Relaxed structures: I4/mmm In(101) on P63/mmc Ru2B3(10-12)

8 cells of In(101) on 2 of Ru2B3(10-12), with [1-3-1] along [1-210]; the film is strained by +3.3% and +1.3% in the plane and −3.8% along its normal. The learned potential PET-MAD placed the film on the substrate, for up to three pairs of terminations. DFT then relaxed up to 6 Å on each side of the interface, with the rest of the substrate held and the rest of the film rigid, and the same atoms of each slab alone.

The interface (B60In40Ru40), relaxed in r2SCAN+rVV10:
140
Lattice="5.814 0 0 0 13.7178 0 0 0 38.4" pbc="T T F"
Ru 2.906 11.203 7.617
Ru 5.813 11.203 7.617
B 1.451 12.821 7.713
B 4.358 12.821 7.713
B 1.456 3.016 8.066
B 4.363 3.016 8.066
Ru 0.002 4.475 8.342
Ru 2.909 4.475 8.342
B 0 9.169 8.357
B 2.907 9.169 8.357
B 1.454 10.075 8.675
B 4.361 10.075 8.675
Ru 1.457 0.858 8.764
Ru 4.364 0.858 8.764
B 0.002 2.412 8.838
B 2.909 2.412 8.838
B 0.005 6.465 9.149
B 2.912 6.465 9.149
Ru 1.454 8.061 9.488
Ru 4.361 8.061 9.488
Ru 1.452 12.003 9.833
Ru 4.359 12.003 9.833
B 0 13.646 10.058
B 2.907 13.646 10.058
B 0 3.826 10.278
B 2.907 3.826 10.278
Ru 1.455 5.465 10.561
Ru 4.362 5.465 10.561
B 1.453 9.962 10.572
B 4.36 9.962 10.572
Ru 0.001 1.826 11.107
Ru 2.908 1.826 11.107
B 2.906 10.99 11.073
B 5.813 10.99 11.073
B 1.454 3.426 11.339
B 4.361 3.426 11.339
B 1.455 7.371 11.576
B 4.362 7.371 11.576
Ru 0 8.972 11.873
Ru 2.907 8.972 11.873
Ru 0 12.913 12.122
Ru 2.907 12.913 12.122
B 1.454 0.825 12.38
B 4.361 0.825 12.38
B 1.454 4.76 12.622
B 4.361 4.76 12.622
Ru 0 6.364 12.891
Ru 2.907 6.364 12.891
B 0 10.889 12.91
B 2.907 10.889 12.91
Ru 1.454 2.733 13.422
Ru 4.361 2.733 13.422
B 1.454 11.927 13.403
B 4.361 11.927 13.403
B 0.001 4.338 13.697
B 2.906 4.338 13.695
B 0.004 8.28 13.938
B 2.905 8.279 13.938
Ru 1.456 9.9 14.209
Ru 4.36 9.898 14.205
Ru 1.457 0.121 14.438
Ru 4.359 0.12 14.441
B 0.001 1.729 14.705
B 2.907 1.733 14.706
B 0.004 5.675 14.96
B 2.905 5.679 14.96
Ru 1.454 7.282 15.225
Ru 4.363 7.276 15.212
B 1.459 11.817 15.245
B 4.36 11.815 15.239
B 0.003 12.838 15.726
B 2.907 12.843 15.745
Ru 0.003 3.647 15.77
Ru 2.906 3.648 15.765
B 1.454 5.27 16.03
B 4.362 5.262 16.016
B 1.462 9.203 16.285
B 4.366 9.188 16.275
Ru 2.917 10.82 16.525
Ru 5.811 10.806 16.514
Ru 0.006 1.04 16.773
Ru 2.901 1.056 16.786
B 1.435 2.663 17.13
B 4.38 2.656 17.123
B 4.364 6.627 17.32
B 1.457 6.643 17.361
Ru 2.929 8.213 17.565
Ru 5.807 8.201 17.587
B 0.003 12.733 17.575
B 2.903 12.761 17.629
B 1.453 0.01 17.979
B 4.359 0.052 17.971
Ru 1.46 4.599 18.077
Ru 4.355 4.596 18.062
B 0.002 6.094 18.221
B 2.911 6.132 18.219
B 3.044 10.194 18.554
B 5.692 10.178 18.554
Ru 1.442 11.736 18.848
Ru 4.371 11.787 18.849
In 2.895 2.306 19.302
In 1.556 8.873 19.911
In 5.809 0.366 20.047
In 4.462 7.792 20.048
In 5.786 3.352 20.09
In 2.827 5.186 20.502
In 2.917 12.592 21.058
In 5.708 11.081 21.187
In 2.536 1.508 22.366
In 1.766 7.882 22.693
In 5.026 6.138 22.791
In 5.258 2.973 23.04
In 4.602 9.219 23.147
In 5.509 13.591 23.123
In 2.206 4.467 23.224
In 2.087 11.05 23.387
In 4.095 0.739 25.72
In 1.188 2.454 25.72
In 4.095 4.169 25.72
In 1.188 5.883 25.72
In 4.095 7.598 25.72
In 1.188 9.313 25.72
In 4.095 11.028 25.72
In 1.188 12.742 25.72
In 0.234 0.763 28.255
In 3.141 2.478 28.255
In 0.234 4.192 28.255
In 3.141 5.907 28.255
In 0.234 7.622 28.255
In 3.141 9.337 28.255
In 0.234 11.051 28.255
In 3.141 12.766 28.255
In 2.192 0.765 30.897
In 5.099 2.48 30.897
In 2.192 4.195 30.897
In 5.099 5.91 30.897
In 2.192 7.624 30.897
In 5.099 9.339 30.897
In 2.192 11.054 30.897
In 5.099 12.769 30.897

The strained slab of I4/mmm In(101) alone (In40), relaxed in r2SCAN+rVV10:
40
Lattice="5.814 0 0 0 13.7178 0 0 0 24" pbc="T T F"
In 0.222 0.745 6.794
In 3.129 2.459 6.794
In 0.222 4.174 6.794
In 3.129 5.889 6.794
In 0.222 7.604 6.794
In 3.129 9.318 6.794
In 0.222 11.033 6.794
In 3.129 12.748 6.794
In 2.172 0.758 9.461
In 5.079 2.472 9.461
In 2.172 4.187 9.461
In 5.079 5.902 9.461
In 2.172 7.617 9.461
In 5.079 9.331 9.461
In 2.172 11.046 9.461
In 5.079 12.761 9.461
In 4.173 0.774 11.995
In 1.266 2.489 11.995
In 4.173 4.204 11.995
In 1.266 5.919 11.995
In 4.173 7.633 11.995
In 1.266 9.348 11.995
In 4.173 11.063 11.995
In 1.266 12.778 11.995
In 0.312 0.798 14.53
In 3.219 2.513 14.53
In 0.312 4.228 14.53
In 3.219 5.942 14.53
In 0.312 7.657 14.53
In 3.219 9.372 14.53
In 0.312 11.087 14.53
In 3.219 12.801 14.53
In 2.27 0.801 17.172
In 5.177 2.515 17.172
In 2.27 4.23 17.172
In 5.177 5.945 17.172
In 2.27 7.66 17.172
In 5.177 9.374 17.172
In 2.27 11.089 17.172
In 5.177 12.804 17.172

The interface (B60In40Ru40), relaxed in r2SCAN+rVV10:
140
Lattice="5.814 0 0 0 13.7178 0 0 0 38.4" pbc="T T F"
B 1.455 3.064 7.696
B 4.362 3.064 7.696
Ru 0.001 4.537 7.945
Ru 2.908 4.537 7.945
B 0.001 9.296 8.122
B 2.908 9.296 8.122
B 1.453 10.103 8.265
B 4.36 10.103 8.265
Ru 1.454 0.979 8.468
Ru 4.361 0.979 8.468
B 0.002 2.499 8.484
B 2.909 2.499 8.484
B 0.006 6.49 8.764
B 2.913 6.49 8.764
Ru 1.456 8.044 9.12
Ru 4.363 8.044 9.12
Ru 1.456 11.953 9.384
Ru 4.363 11.953 9.384
B 0.002 13.524 9.489
B 2.909 13.524 9.489
B 0 3.847 9.886
B 2.907 3.847 9.886
B 1.455 9.973 10.148
B 4.362 9.973 10.148
Ru 1.455 5.47 10.165
Ru 4.362 5.47 10.165
Ru 0 1.817 10.679
Ru 2.907 1.817 10.679
B 0.001 11.009 10.653
B 2.908 11.009 10.653
B 1.454 3.428 10.933
B 4.361 3.428 10.933
B 1.455 7.383 11.167
B 4.362 7.383 11.167
Ru 0.001 8.981 11.466
Ru 2.908 8.981 11.466
Ru 0 12.919 11.704
Ru 2.907 12.919 11.704
B 1.453 0.806 11.954
B 4.36 0.806 11.954
B 1.453 4.762 12.212
B 4.36 4.762 12.212
Ru 0 6.366 12.48
Ru 2.907 6.366 12.48
B 0 10.895 12.49
B 2.907 10.895 12.49
Ru 1.454 2.733 13.003
Ru 4.361 2.733 13.003
B 1.454 11.927 12.984
B 4.361 11.927 12.984
B 0 4.338 13.272
B 2.907 4.338 13.272
B 0 8.286 13.519
B 2.907 8.286 13.519
Ru 1.454 9.899 13.787
Ru 4.362 9.9 13.787
Ru 1.454 0.116 14.038
Ru 4.362 0.116 14.039
B 0.001 1.721 14.293
B 2.908 1.722 14.298
B 0.001 5.675 14.546
B 2.907 5.677 14.546
Ru 1.454 7.272 14.793
Ru 4.361 7.273 14.792
B 1.458 11.812 14.83
B 4.36 11.812 14.83
Ru 0.001 3.65 15.346
Ru 2.908 3.655 15.34
B 0.002 12.825 15.336
B 2.909 12.835 15.343
B 1.462 5.278 15.631
B 4.354 5.278 15.629
B 1.446 9.193 15.84
B 4.372 9.194 15.84
Ru 0.003 10.809 16.099
Ru 2.908 10.813 16.101
Ru 0.005 1.008 16.361
Ru 2.909 1.01 16.359
B 1.515 2.658 16.634
B 4.305 2.661 16.63
B 1.451 6.656 16.929
B 4.366 6.657 16.925
Ru 2.908 8.229 17.101
Ru 5.813 8.22 17.136
B 0.003 12.711 17.209
B 2.911 12.717 17.23
B 0.005 2.968 17.592
B 1.483 0.005 17.733
B 4.34 0.005 17.73
Ru 1.467 4.645 17.708
Ru 4.353 4.649 17.706
B 0.002 6.21 17.917
B 2.909 6.255 17.884
B 2.916 10.115 18.125
B 5.806 10.074 18.139
Ru 1.442 11.662 18.46
Ru 4.378 11.657 18.455
Ru 4.399 1.913 18.632
Ru 1.426 1.915 18.651
B 2.915 3.319 18.767
In 2.817 8.463 19.914
In 5.733 7.445 20.023
In 5.81 13.678 20.049
In 0.039 3.787 20.257
In 2.94 5.371 20.278
In 0.03 10.476 20.631
In 2.937 11.946 20.763
In 2.948 1.661 20.947
In 5.562 5.359 22.779
In 5.655 1.866 22.966
In 2.627 6.905 22.95
In 5.552 8.545 23.04
In 2.745 10.038 23.041
In 5.594 12.303 23.021
In 2.726 3.701 23.09
In 2.626 13.611 23.253
In 4.56 0.014 25.644
In 1.653 1.729 25.644
In 4.56 3.444 25.644
In 1.653 5.158 25.644
In 4.56 6.873 25.644
In 1.653 8.588 25.644
In 4.56 10.303 25.644
In 1.653 12.017 25.644
In 3.607 1.705 28.18
In 0.7 3.42 28.18
In 3.607 5.135 28.18
In 0.7 6.849 28.18
In 3.607 8.564 28.18
In 0.7 10.279 28.18
In 3.607 11.993 28.18
In 0.7 13.708 28.18
In 5.565 1.703 30.821
In 2.658 3.417 30.821
In 5.565 5.132 30.821
In 2.658 6.847 30.821
In 5.565 8.562 30.821
In 2.658 10.276 30.821
In 5.565 11.991 30.821
In 2.658 13.706 30.821

The interface (B60In40Ru40), relaxed in r2SCAN+rVV10:
140
Lattice="5.814 0 0 0 13.7178 0 0 0 38.4" pbc="T T F"
B 1.454 5.777 7.693
B 4.361 5.777 7.693
Ru 0.001 7.178 7.836
Ru 2.908 7.178 7.836
Ru 2.906 11.227 8.078
Ru 5.813 11.227 8.078
B 1.446 12.819 8.181
B 4.353 12.819 8.181
B 1.455 2.902 8.525
B 4.362 2.902 8.525
Ru 0.002 4.451 8.71
Ru 2.909 4.451 8.71
B 0 9.13 8.691
B 2.906 9.13 8.691
B 1.453 10.099 9.177
B 4.36 10.099 9.177
Ru 1.457 0.86 9.252
Ru 4.364 0.86 9.252
B 0.003 2.415 9.387
B 2.91 2.415 9.387
B 0.002 6.45 9.723
B 2.909 6.45 9.723
Ru 1.454 8.098 10.056
Ru 4.361 8.098 10.056
Ru 1.452 12.01 10.308
Ru 4.359 12.01 10.308
B 0 13.65 10.546
B 2.907 13.65 10.546
B 0 3.828 10.755
B 2.906 3.828 10.755
Ru 1.454 5.441 11.054
Ru 4.361 5.441 11.054
B 1.453 9.982 11.057
B 4.36 9.982 11.057
Ru 0.001 1.827 11.6
Ru 2.908 1.827 11.6
B 2.906 11.003 11.562
B 5.813 11.003 11.562
B 1.454 3.42 11.836
B 4.361 3.42 11.836
B 1.455 7.356 12.091
B 4.362 7.356 12.091
Ru 0 8.978 12.365
Ru 2.907 8.978 12.365
Ru 2.906 12.915 12.611
Ru 5.813 12.915 12.611
B 1.454 0.811 12.872
B 4.361 0.811 12.872
B 1.454 4.76 13.118
B 4.361 4.76 13.118
Ru 0 6.364 13.387
Ru 2.907 6.364 13.387
B 0 10.889 13.406
B 2.907 10.889 13.406
Ru 1.454 2.734 13.908
Ru 4.361 2.734 13.908
B 1.453 11.912 13.907
B 4.36 11.916 13.909
B 0.001 4.34 14.177
B 2.906 4.34 14.177
B 2.913 8.289 14.434
B 5.806 8.289 14.436
Ru 1.454 9.886 14.697
Ru 4.358 9.893 14.705
Ru 1.454 0.108 14.928
Ru 4.361 0.112 14.937
B 0.002 1.719 15.187
B 2.906 1.718 15.188
B 2.905 5.687 15.442
B 5.813 5.687 15.443
Ru 1.453 7.277 15.705
Ru 4.357 7.283 15.724
B 1.454 11.797 15.761
B 4.359 11.802 15.766
Ru 0 3.652 16.22
Ru 2.907 3.654 16.219
B 0.001 12.828 16.253
B 2.904 12.831 16.256
B 1.452 5.247 16.505
B 4.36 5.265 16.491
B 1.449 9.206 16.817
B 4.354 9.216 16.862
Ru 0.003 10.828 17.038
Ru 2.9 10.833 17.052
Ru 0.017 1.065 17.227
Ru 2.894 1.068 17.226
B 4.363 2.618 17.526
B 1.453 2.641 17.552
B 1.445 6.581 17.776
B 4.357 6.586 17.838
Ru 2.89 8.115 18.083
Ru 5.813 8.123 18.072
B 0.065 12.807 18.084
B 2.844 12.822 18.101
B 4.367 13.695 18.337
Ru 4.364 4.537 18.507
Ru 1.45 4.58 18.549
B 1.444 13.661 18.586
B 2.909 6.041 18.723
B 5.803 6.058 18.732
In 1.462 10.235 19.386
In 4.356 11.512 19.476
In 0.029 2.287 19.797
In 2.954 2.471 19.783
In 4.353 8.625 20.426
In 1.462 7.115 20.535
In 1.869 13.642 20.96
In 4.664 4.966 21.167
In 0.416 11.22 22.003
In 3.195 2.627 22.864
In 0.237 1.627 22.982
In 3.285 10.071 22.991
In 3.981 13.068 22.99
In 0.995 4.784 23.146
In 3.45 6.819 23.099
In 0.464 8.366 23.14
In 2.659 1.476 25.672
In 5.566 3.191 25.672
In 2.659 4.906 25.672
In 5.566 6.621 25.672
In 2.659 8.335 25.672
In 5.566 10.05 25.672
In 2.659 11.765 25.672
In 5.566 13.479 25.672
In 4.612 1.5 28.207
In 1.705 3.215 28.207
In 4.612 4.93 28.207
In 1.705 6.644 28.207
In 4.612 8.359 28.207
In 1.705 10.074 28.207
In 4.612 11.789 28.207
In 1.705 13.503 28.207
In 0.756 1.503 30.849
In 3.663 3.217 30.849
In 0.756 4.932 30.849
In 3.663 6.647 30.849
In 0.756 8.361 30.849
In 3.663 10.076 30.849
In 0.756 11.791 30.849
In 3.663 13.506 30.849
